Relaxed structures from a DFT study of Cl on O's site in ZrO2 (P21/c)

They can include metastable forms and reference structures, such as a clean host or a free molecule. Learned potentials proposed many of the starting structures, and made any amorphous part.

A periodic cell (ClO95Zr48, charge +1), relaxed in r2SCAN:
144
Lattice="-4.2817 -10.4501 -5.2588 4.2817 -10.4501 5.2588 -11.1779 5.2251 5.2588" pbc="T T T"
Zr -3.364 -10.223 -3.737
O -4.96 -9.134 -2.77
O -4.476 -11.823 -2.51
O -4.513 -6.614 -2.538
O -2.644 -14.824 -1.798
O -7.789 -9.606 -1.834
O -2.65 -9.61 -1.798
O -2.814 -4.526 -1.738
Zr -6.046 -10.669 -1.543
Zr -6.118 -5.529 -1.544
Zr -3.814 -13.294 -1.082
Zr -8.992 -8.081 -1.107
Zr -3.822 -8.069 -1.105
O -2.064 -17.443 -0.853
O -7.22 -12.2 -0.853
O -2.078 -12.207 -0.825
O -12.403 -6.958 -0.823
O -7.253 -7.026 -0.823
O -2.062 -7.028 -0.839
O -0.183 -19.556 -0.134
O -5.4 -14.427 -0.111
O -0.243 -14.399 -0.104
O -10.564 -9.176 -0.112
O -5.4 -9.2 -0.124
O -0.234 -9.192 -0.108
O -10.556 -3.955 -0.108
O -5.522 -4.042 -0.079
O -0.242 -3.987 -0.075
O -4.908 -11.724 0.112
O -10.069 -6.495 0.114
O -4.916 -6.522 0.105
O -3.087 -13.931 0.835
O -8.231 -8.711 0.826
O -3.077 -8.703 0.831
O -13.358 -3.452 0.84
O -3.117 -3.458 0.78
O -8.264 -3.452 0.853
Zr -1.336 -18.073 1.087
Zr -6.483 -12.833 1.098
Zr -1.349 -12.842 1.083
Zr -11.647 -7.617 1.106
Zr -6.494 -7.626 1.11
Zr -1.329 -7.64 1.106
Zr -11.614 -2.385 1.123
Zr -6.539 -2.387 1.138
Zr -1.31 -2.462 1.185
Zr -4.279 -15.465 1.527
Zr 0.897 -15.466 1.537
Zr -9.402 -10.228 1.538
Zr -4.254 -10.235 1.521
Zr 0.936 -10.232 1.498
Zr -9.412 -5.016 1.535
Zr -4.25 -5.028 1.536
Zr 0.912 -5.024 1.526
Zr -4.247 0.195 1.511
O -2.501 -0.894 1.725
O -2.557 -16.576 1.794
O -7.666 -11.315 1.812
O -2.518 -11.305 1.792
O -12.819 -6.08 1.805
O -7.664 -6.078 1.793
O -2.506 -6.09 1.792
O -7.684 -0.841 1.804
O -0.787 -14.38 2.51
O -5.843 -14.322 2.516
O -10.981 -9.092 2.524
O -5.83 -9.103 2.518
O -0.645 -9.122 2.526
O -10.983 -3.875 2.527
O -5.829 -3.876 2.522
O -0.685 -3.895 2.537
O -5.83 1.334 2.51
O -5.357 -17.035 2.747
O -0.222 -11.852 2.732
O -10.491 -11.767 2.74
O -5.339 -11.793 2.745
O -10.502 -6.569 2.747
O -5.343 -6.57 2.736
O -0.188 -6.58 2.744
O -5.356 -1.34 2.732
O -10.517 -1.332 2.756
O -8.661 -14.799 3.448
O -3.501 -4.367 3.441
O -3.548 -14.851 3.467
O -8.667 -9.601 3.479
O -3.513 -9.598 3.46
O 1.68 -9.647 3.472
O -8.674 -4.376 3.482
O -8.669 0.888 3.465
Zr -6.926 -15.889 3.738
Zr -12.069 -10.653 3.733
Zr -1.783 -10.673 3.717
Zr -6.9 -10.644 3.733
Zr -1.772 -5.467 3.738
Zr -12.076 -5.443 3.734
Zr -6.928 -5.439 3.735
Zr -12.123 -0.228 3.747
Zr -6.928 -0.198 3.723
Cl 2.405 -12.538 3.902
Zr 0.154 -13.425 4.143
Zr -4.684 -2.825 4.138
Zr -4.696 -13.285 4.156
Zr -9.764 -13.206 4.16
Zr -9.834 -8.051 4.164
Zr -4.691 -8.052 4.157
Zr 0.474 -8.071 4.156
Zr -9.85 -2.82 4.158
Zr -9.854 2.413 4.164
O -8.06 -12.18 4.45
O -2.932 -12.237 4.422
O -8.074 -7.019 4.399
O -2.946 -6.99 4.426
O -8.1 -1.744 4.409
O -1.105 -9.214 5.145
O -6.258 -3.945 5.134
O -6.273 -9.164 5.158
O -0.633 -11.772 5.357
O -10.928 -11.695 5.368
O -5.765 -11.7 5.38
O -10.927 -6.486 5.371
O -5.76 -6.484 5.351
O -0.624 -6.519 5.367
O -10.949 -1.271 5.371
O -5.774 -1.248 5.356
O -11.008 4.003 5.372
O -3.948 -8.693 6.087
O 1.221 -8.724 6.063
O -3.928 -3.461 6.059
O -9.132 -3.389 6.111
O -9.125 1.781 6.095
O -9.124 -8.644 6.15
Zr -7.357 -2.351 6.319
Zr -7.361 -7.583 6.36
Zr -2.203 -7.635 6.36
Zr -5.072 -5.005 6.742
Zr -5.146 -10.206 6.799
O -8.397 -5.877 6.872
O -3.357 -6.072 7.042
O -8.509 -0.817 7.037
O -8.532 -11.283 7.054
O -6.634 -3.801 7.739
O -6.714 -9.083 7.793
O -6.164 -6.519 7.982
Zr -7.618 -5.185 8.883

A periodic cell (ClO95Zr48, net moment 1 μB), relaxed in r2SCAN:
144
Lattice="-4.2817 -10.4501 -5.2588 4.2817 -10.4501 5.2588 -11.1779 5.2251 5.2588" pbc="T T T"
Zr -3.367 -10.225 -3.737
O -4.963 -9.137 -2.769
O -4.479 -11.826 -2.515
O -4.493 -6.62 -2.544
O -2.645 -14.824 -1.8
O -7.787 -9.608 -1.831
O -2.654 -9.621 -1.8
O -2.776 -4.556 -1.766
Zr -6.047 -10.673 -1.543
Zr -6.07 -5.495 -1.533
Zr -3.812 -13.294 -1.081
Zr -8.972 -8.073 -1.107
Zr -3.82 -8.069 -1.106
O -2.065 -17.442 -0.852
O -7.221 -12.203 -0.851
O -2.076 -12.209 -0.828
O -2.051 -7.05 -0.842
O -12.404 -6.962 -0.825
O -7.237 -7.021 -0.819
O -0.188 -19.564 -0.13
O -5.401 -14.426 -0.11
O -0.234 -14.4 -0.118
O -10.557 -9.174 -0.115
O -5.401 -9.205 -0.124
O -0.236 -9.201 -0.105
O -10.566 -3.96 -0.11
O -0.247 -3.987 -0.077
O -5.632 -4.037 -0.001
O -4.909 -11.727 0.109
O -10.068 -6.493 0.113
O -4.899 -6.538 0.118
O -3.087 -13.931 0.829
O -8.232 -8.707 0.83
O -3.075 -8.71 0.831
O -13.361 -3.454 0.84
O -3.125 -3.486 0.78
O -8.293 -3.428 0.871
Zr -1.339 -18.066 1.095
Zr -6.48 -12.838 1.1
Zr -1.338 -12.842 1.093
Zr -11.644 -7.619 1.1
Zr -6.495 -7.619 1.106
Zr -1.334 -7.638 1.106
Zr -11.607 -2.391 1.117
Zr -6.516 -2.39 1.132
Zr -1.322 -2.466 1.177
Zr -4.265 -15.462 1.537
Zr 0.906 -15.466 1.536
Zr -9.403 -10.23 1.533
Zr -4.256 -10.237 1.523
Zr 0.925 -10.244 1.505
Zr -9.408 -5.008 1.534
Zr -4.271 -5.033 1.545
Zr 0.906 -5.023 1.523
Zr -4.257 0.196 1.506
O -2.51 -0.902 1.725
O -2.552 -16.579 1.797
O -7.666 -11.313 1.804
O -2.534 -11.313 1.795
O -12.821 -6.083 1.799
O -7.667 -6.073 1.802
O -2.513 -6.098 1.8
O -7.687 -0.836 1.815
O -0.802 -14.387 2.477
O -5.848 -14.326 2.516
O -10.981 -9.096 2.516
O -5.834 -9.105 2.516
O -0.647 -9.117 2.526
O -10.988 -3.881 2.529
O -0.691 -3.896 2.536
O -5.829 1.335 2.509
O -5.834 -3.876 2.561
O -5.355 -17.035 2.747
O -10.493 -11.77 2.739
O -5.344 -11.797 2.743
O -0.236 -11.844 2.72
O -10.504 -6.574 2.742
O -5.351 -6.573 2.743
O -0.188 -6.576 2.746
O -5.351 -1.342 2.739
O -10.504 -1.342 2.75
O -3.5 -4.366 3.448
O -8.666 -14.807 3.453
O -3.541 -14.833 3.462
O -8.67 -9.608 3.477
O -3.515 -9.596 3.46
O 1.676 -9.646 3.476
O -8.681 -4.383 3.493
O -8.67 0.885 3.474
Zr -6.924 -15.892 3.737
Zr -12.069 -10.654 3.733
Zr -1.777 -10.682 3.719
Zr -6.901 -10.648 3.732
Zr -1.774 -5.466 3.74
Zr -12.076 -5.448 3.733
Zr -6.931 -5.437 3.745
Zr -12.126 -0.231 3.731
Zr -6.93 -0.201 3.721
Cl 2.379 -12.547 3.895
Zr -4.688 -2.828 4.147
Zr 0.142 -13.474 4.172
Zr -4.691 -13.289 4.161
Zr -9.771 -13.211 4.164
Zr -9.833 -8.053 4.158
Zr -4.691 -8.058 4.158
Zr 0.471 -8.069 4.157
Zr -9.855 -2.823 4.162
Zr -9.859 2.408 4.164
O -8.06 -12.192 4.436
O -2.939 -12.229 4.426
O -8.071 -7.025 4.399
O -2.949 -6.987 4.431
O -8.102 -1.75 4.415
O -1.11 -9.198 5.141
O -6.272 -9.164 5.153
O -6.264 -3.947 5.153
O -10.927 -11.7 5.363
O -5.771 -11.695 5.374
O -0.64 -11.739 5.359
O -10.918 -6.492 5.363
O -5.76 -6.483 5.357
O -0.623 -6.515 5.369
O -10.948 -1.275 5.376
O -5.778 -1.252 5.359
O -11.017 3.999 5.37
O -3.949 -8.69 6.09
O 1.218 -8.724 6.063
O -9.12 -8.644 6.141
O -3.931 -3.462 6.068
O -9.138 -3.391 6.119
O -9.126 1.781 6.095
Zr -7.365 -2.355 6.326
Zr -7.361 -7.586 6.363
Zr -2.201 -7.633 6.36
Zr -5.14 -10.213 6.799
Zr -5.078 -5.006 6.751
O -8.4 -5.88 6.875
O -8.515 -11.289 7.03
O -3.36 -6.073 7.043
O -8.512 -0.815 7.037
O -6.701 -9.083 7.786
O -6.643 -3.805 7.75
O -6.167 -6.521 7.986
Zr -7.628 -5.198 8.892

A periodic cell (ClO95Zr48, charge -1), relaxed in r2SCAN:
144
Lattice="-4.2817 -10.4501 -5.2588 4.2817 -10.4501 5.2588 -11.1779 5.2251 5.2588" pbc="T T T"
Zr -3.399 -10.238 -3.728
O -4.971 -9.074 -2.711
O -4.558 -11.836 -2.525
O -4.49 -6.56 -2.51
O -7.847 -9.563 -1.851
O -2.623 -14.836 -1.782
O -2.667 -9.616 -1.795
O -2.677 -4.444 -1.771
Zr -6.043 -10.594 -1.458
Zr -6.056 -5.424 -1.525
Zr -3.806 -13.287 -1.109
Zr -9 -8.023 -1.087
Zr -3.816 -8.038 -1.109
O -2.045 -17.453 -0.867
O -7.229 -12.155 -0.902
O -2.055 -7.021 -0.85
O -2.077 -12.207 -0.835
O -12.369 -6.993 -0.831
O -7.233 -6.956 -0.824
O -0.23 -19.652 -0.112
O -5.4 -14.374 -0.14
O -0.244 -14.406 -0.096
O -5.413 -9.164 -0.093
O -0.247 -9.195 -0.11
O -10.551 -3.953 -0.118
O -0.189 -4.031 -0.14
O -5.362 -3.949 -0.104
O -10.553 -9.185 -0.046
O -4.911 -11.686 0.112
O -10.074 -6.484 0.129
O -4.904 -6.487 0.117
O -3.09 -13.885 0.829
O -8.213 -8.696 0.823
O -3.083 -8.689 0.828
O -13.385 -3.485 0.838
O -8.236 -3.469 0.835
O -3.039 -3.423 0.845
Zr -1.167 -2.631 1.004
Zr -1.381 -18.056 1.092
Zr -6.485 -12.832 1.085
Zr -1.334 -12.839 1.104
Zr -11.647 -7.63 1.118
Zr -6.493 -7.597 1.111
Zr -1.327 -7.637 1.107
Zr -11.639 -2.406 1.089
Zr -6.483 -2.385 1.087
Cl -2.362 -0.52 1.27
Zr 0.888 -15.461 1.536
Zr -4.254 -15.442 1.522
Zr -9.408 -10.226 1.529
Zr -4.249 -10.218 1.549
Zr 0.91 -10.239 1.53
Zr 0.966 -5.078 1.532
Zr -9.411 -5 1.532
Zr -4.245 -4.997 1.529
Zr -4.588 0.433 1.569
O -2.484 -16.454 1.785
O -7.655 -11.297 1.784
O -2.509 -11.302 1.8
O -12.837 -6.089 1.803
O -7.673 -6.08 1.809
O -2.497 -6.073 1.777
O -7.644 -0.842 1.79
O -5.834 -14.297 2.502
O -0.674 -14.307 2.526
O -10.985 -9.104 2.544
O -5.836 -9.086 2.52
O -0.665 -9.117 2.512
O -10.994 -3.896 2.512
O -5.831 -3.88 2.509
O -0.624 -3.947 2.498
O -10.472 -11.799 2.742
O -5.345 -11.778 2.736
O -0.17 -11.794 2.731
O -10.507 -6.577 2.747
O -5.339 -6.552 2.736
O -0.176 -6.588 2.73
O -10.509 -1.379 2.728
O -5.317 -1.35 2.706
O -6.124 1.444 2.669
O -5.327 -16.944 2.761
O -3.499 -4.344 3.434
O -8.663 -14.801 3.454
O -3.508 -14.793 3.459
O -8.666 -9.59 3.463
O -3.52 -9.584 3.456
O 1.628 -9.65 3.51
O -8.672 -4.381 3.47
O -8.727 0.787 3.486
Zr -6.926 -15.885 3.73
Zr -6.926 -10.667 3.732
Zr -1.768 -10.674 3.73
Zr -1.772 -5.453 3.727
Zr -12.082 -5.442 3.727
Zr -6.922 -5.441 3.735
Zr -12.079 -0.259 3.692
Zr -6.912 -0.232 3.739
Zr -12.044 -10.672 3.75
Zr 0.49 -13.265 4.138
Zr -4.695 -2.814 4.133
Zr -9.796 2.384 4.116
Zr -9.852 -13.287 4.164
Zr -4.695 -13.269 4.152
O 2.341 -12.404 4.248
Zr -9.84 -8.053 4.169
Zr -4.69 -8.052 4.168
Zr 0.473 -8.054 4.171
Zr -9.839 -2.837 4.166
O -8.103 -12.205 4.429
O -2.977 -12.198 4.426
O -8.097 -6.986 4.425
O -2.978 -6.937 4.422
O -8.119 -1.776 4.452
O -6.284 -9.18 5.14
O -1.248 -9.127 5.103
O -6.268 -3.95 5.14
O -0.672 -11.674 5.343
O -0.633 -6.441 5.343
O -10.926 -11.713 5.374
O -5.785 -11.712 5.367
O -10.937 -6.491 5.37
O -5.784 -6.481 5.365
O -10.935 -1.295 5.37
O -5.772 -1.269 5.374
O -10.888 3.915 5.355
O -9.109 -8.685 6.11
O -3.967 -8.69 6.084
O 1.086 -8.502 6.115
O -9.111 -3.458 6.118
O -3.937 -3.449 6.057
O -9.113 1.755 6.102
Zr -7.355 -7.618 6.365
Zr -2.199 -7.583 6.363
Zr -7.343 -2.414 6.358
Zr -5.12 -10.225 6.783
Zr -5.114 -4.994 6.778
O -8.543 -11.317 7.043
O -8.504 -6.044 7.027
O -3.378 -6.034 7.066
O -8.487 -0.856 7.065
O -6.726 -9.112 7.765
O -6.701 -3.893 7.778
O -6.189 -6.575 7.982
Zr -7.79 -5.475 8.991

A periodic cell (ClO191Zr96, charge +1), relaxed in r2SCAN:
288
Lattice="12.0494 0 -10.5175 -14.5882 -5.2251 -5.2588 -8.5635 10.4501 -10.5175" pbc="T T T"
Zr -10.212 5.438 -24.757
O -6.623 6.576 -23.767
O -11.299 3.881 -23.54
O -4.289 6.098 -22.86
O -9.459 6.09 -22.837
Zr -7.726 5.008 -22.558
Zr -12.877 5.009 -22.548
Zr -5.482 7.619 -22.142
O -8.907 3.482 -21.852
O -7.064 1.283 -21.146
O -7.061 6.496 -21.148
O -1.904 6.484 -21.144
O -11.738 3.963 -20.911
O -6.582 3.962 -20.918
O -1.425 9.181 -20.916
O -4.731 1.743 -20.215
O -9.897 1.752 -20.205
O -9.895 6.979 -20.209
O -4.73 6.963 -20.23
O 0.415 6.973 -20.196
Zr -13.312 2.831 -19.931
Zr -8.164 2.841 -19.927
Zr -3 2.833 -19.926
Zr -3.001 8.053 -19.936
Zr 2.15 8.061 -19.915
Zr -5.916 0.232 -19.5
Zr -16.241 5.424 -19.507
Zr -5.919 5.446 -19.508
Zr -0.764 5.437 -19.5
Zr -11.09 5.459 -19.496
O -14.492 4.386 -19.246
O -9.354 4.367 -19.221
O -4.187 4.353 -19.225
O 0.969 9.589 -19.219
O -7.497 1.349 -18.517
O -2.34 1.344 -18.517
O -12.665 6.59 -18.503
O -7.5 6.571 -18.521
O -2.341 6.568 -18.522
O 2.806 6.569 -18.511
O -7.016 -1.346 -18.289
O -17.362 3.838 -18.316
O -12.195 3.89 -18.282
O -7.023 3.886 -18.29
O -1.861 3.879 -18.29
O -1.865 9.1 -18.292
O -10.331 0.863 -17.584
O -5.173 0.872 -17.576
O -0.016 0.859 -17.58
O -10.34 6.112 -17.575
O -5.17 6.102 -17.595
O -0.023 6.077 -17.573
O 5.126 6.089 -17.57
O -15.659 5.928 -17.528
Zr -8.594 -0.215 -17.303
Zr -3.441 -0.22 -17.299
Zr -18.966 4.915 -17.32
Zr -13.788 4.995 -17.296
Zr -8.604 5.01 -17.305
Zr -3.441 5.005 -17.306
Zr 1.717 4.998 -17.301
Zr -11.515 2.396 -16.883
Zr -6.36 2.398 -16.877
Zr -1.203 2.392 -16.875
Zr -11.525 7.634 -16.875
Zr -6.364 7.617 -16.884
Zr -1.199 7.615 -16.881
Zr 3.947 7.62 -16.868
O -4.624 -1.748 -16.594
O -14.913 3.436 -16.615
O -9.783 3.485 -16.6
O -4.627 3.485 -16.597
O 0.542 3.464 -16.602
O -4.633 8.711 -16.599
O 0.539 8.689 -16.602
O -2.79 -3.962 -15.886
O 2.389 1.236 -15.893
O -13.083 1.259 -15.891
O -7.937 1.268 -15.891
O -2.782 1.269 -15.89
O -18.366 6.41 -15.857
O -13.09 6.459 -15.854
O -7.95 6.499 -15.892
O -2.78 6.489 -15.895
O 2.371 6.485 -15.883
O -7.452 -1.267 -15.66
O -2.299 -1.268 -15.665
O -17.763 3.931 -15.667
O -12.612 3.945 -15.661
O 2.868 3.94 -15.668
O -7.458 3.96 -15.665
O -2.296 3.953 -15.668
O -7.47 9.184 -15.666
O -2.303 9.175 -15.668
O -15.912 1.743 -14.961
O -10.761 1.746 -14.959
O -0.456 1.742 -14.955
O 4.708 1.743 -14.96
O -15.959 6.989 -15.002
O -5.615 6.952 -14.972
O -5.62 -3.472 -14.94
O -0.487 -3.464 -14.935
O -5.619 1.751 -14.947
O -10.789 6.99 -14.949
O -0.463 6.98 -14.947
Zr -9.025 -2.399 -14.678
Zr -3.877 -2.393 -14.667
Zr -19.342 2.822 -14.663
Zr -14.178 2.82 -14.677
Zr -9.025 2.826 -14.68
Zr -3.881 2.834 -14.677
Zr 1.281 2.824 -14.676
Zr 6.434 2.851 -14.673
Zr -3.88 8.035 -14.692
Zr -9.04 8.056 -14.675
Zr 1.237 -2.39 -14.639
Zr -11.933 0.217 -14.258
Zr -1.653 0.223 -14.251
Zr 3.522 0.202 -14.264
Zr -6.8 5.443 -14.253
Zr -1.633 5.437 -14.255
Zr -6.79 0.216 -14.247
Zr -17.096 5.425 -14.238
Zr -11.934 5.422 -14.248
Zr 3.512 5.444 -14.25
O -10.202 -0.872 -13.976
O -5.052 -0.853 -13.972
O 0.09 -0.857 -13.971
O -20.517 4.361 -13.969
O -15.358 4.357 -13.975
O -10.208 4.357 -13.974
O -5.064 4.358 -13.974
O 0.106 4.356 -13.98
O 5.255 4.368 -13.98
O -5.107 9.534 -13.969
O -3.224 -3.882 -13.25
O -13.511 1.347 -13.265
O -8.37 1.342 -13.263
O -3.222 1.344 -13.265
O 1.947 1.339 -13.269
O 7.093 1.339 -13.283
O -3.222 6.548 -13.269
O -8.385 6.563 -13.263
O 1.938 6.573 -13.262
O -13.528 6.561 -13.24
O -7.882 -1.352 -13.031
O -13.031 -1.338 -13.039
O -2.732 -1.345 -13.039
O 2.419 -1.339 -13.038
O -18.191 3.887 -13.029
O -13.039 3.881 -13.027
O -7.893 3.877 -13.034
O -2.735 3.877 -13.045
O 2.425 3.876 -13.039
O -7.908 9.095 -13.031
O 4.274 0.85 -12.357
O -6.066 -4.385 -12.293
O -16.336 0.886 -12.331
O -11.191 0.866 -12.33
O -6.058 0.853 -12.299
O -0.893 0.87 -12.328
O 9.405 0.863 -12.32
O -11.205 6.083 -12.32
O -6.058 6.09 -12.329
O -0.897 6.077 -12.33
Zr -14.59 -0.191 -12.055
Zr -9.457 -0.218 -12.052
Zr 6.008 -0.218 -12.054
Zr -4.308 5.019 -12.062
Zr 0.848 5.004 -12.05
Zr -4.313 -0.218 -12.04
Zr 0.843 -0.212 -12.043
Zr -14.617 4.992 -12.03
Zr -9.466 5.003 -12.041
Zr -7.225 -2.833 -11.615
Zr -2.078 -2.829 -11.619
Zr -17.535 2.396 -11.614
Zr -12.366 2.395 -11.617
Zr -7.232 2.402 -11.624
Zr -2.071 2.401 -11.633
Zr 3.089 2.385 -11.632
Zr 8.233 2.396 -11.618
Zr -12.368 7.613 -11.594
Zr -7.261 7.599 -11.618
Zr -2.081 7.604 -11.626
O -5.465 -1.797 -11.375
O 4.826 -1.748 -11.363
O -5.491 3.485 -11.357
O 4.822 3.469 -11.353
O -10.645 -1.746 -11.346
O -0.334 -1.748 -11.349
O -15.803 3.488 -11.331
O -10.638 3.474 -11.336
O -0.332 3.485 -11.346
O -10.647 8.705 -11.326
O -5.523 8.663 -11.327
O -8.807 -3.961 -10.627
O -3.661 -3.948 -10.615
O -13.948 1.277 -10.632
O -8.797 1.265 -10.633
O -3.643 1.279 -10.643
O 1.508 1.268 -10.639
O 6.656 1.259 -10.645
O -8.822 6.49 -10.626
O -3.658 6.492 -10.631
O -13.457 -1.259 -10.403
O -8.316 -1.261 -10.408
O -3.152 -1.261 -10.422
O 1.99 -1.269 -10.408
O -13.471 3.952 -10.398
O -8.324 3.965 -10.404
O -3.163 3.972 -10.418
O 1.999 3.953 -10.412
O -8.327 9.179 -10.396
O -11.648 -3.489 -9.703
O -11.622 1.744 -9.692
O 3.836 1.732 -9.715
O -6.517 1.829 -9.668
O -1.308 1.758 -9.713
O -6.498 6.969 -9.686
O -6.514 -3.425 -9.628
Zr -4.753 2.885 -9.452
Zr -15.029 -2.38 -9.397
Zr -9.919 -2.392 -9.444
Zr -4.751 -2.363 -9.418
Zr 0.413 -2.399 -9.423
Zr -9.886 2.826 -9.409
Zr 0.421 2.843 -9.424
Zr -12.814 0.225 -8.993
Zr -7.63 0.219 -9.022
Zr -2.464 0.224 -9.036
Zr 2.645 0.218 -8.994
Zr 7.796 0.215 -8.984
Zr -7.671 5.446 -8.983
Zr -2.503 5.452 -8.99
O -5.788 -0.657 -8.9
O -16.231 -0.864 -8.701
O -11.083 -0.862 -8.72
O 4.375 -0.876 -8.714
O -0.753 -0.849 -8.729
O -11.072 4.354 -8.709
O -5.913 4.395 -8.716
O -0.772 4.358 -8.707
O -9.356 -3.932 -8.014
O -9.206 1.329 -7.995
O 6.22 1.343 -8.006
O -4.025 1.428 -8.037
O 1.068 1.351 -8.007
O -4.084 6.581 -7.995
O -8.784 -1.404 -7.788
O -13.903 -1.346 -7.769
O -3.554 -1.293 -7.792
O 1.545 -1.343 -7.774
O -8.75 3.87 -7.771
O -3.593 3.918 -7.775
O -12.104 -4.391 -7.06
O -1.765 0.887 -7.075
O 3.394 0.874 -7.077
O -6.884 0.807 -7.043
Zr -5.006 0.044 -6.891
Zr -10.341 -0.224 -6.801
Zr -0.034 -0.213 -6.788
Zr 5.123 -0.223 -6.791
Zr -5.18 5.023 -6.782
Cl -6.159 -2.084 -6.61
Zr -8.408 -2.981 -6.383
Zr -13.258 -2.84 -6.358
Zr -8.089 2.384 -6.358
Zr 2.201 2.391 -6.37
Zr -2.873 2.475 -6.358
O -11.5 -1.778 -6.091
O -1.236 -1.727 -6.08
O -6.347 3.461 -6.1
O -1.178 3.517 -6.064
O -4.468 1.35 -5.392
O 0.621 1.274 -5.379
O -9.194 -1.323 -5.161
O -4.114 -1.222 -5.141
O -4.031 3.987 -5.143
O -2.175 1.762 -4.433
Zr -5.593 -2.46 -4.072
Zr -3.367 0.236 -3.736
Zr 1.753 0.215 -3.737
O -6.78 -0.891 -3.531
O -1.66 -0.866 -3.448
O 0.185 1.345 -2.741
O -4.476 -1.364 -2.504
Zr -0.905 -0.221 -1.519
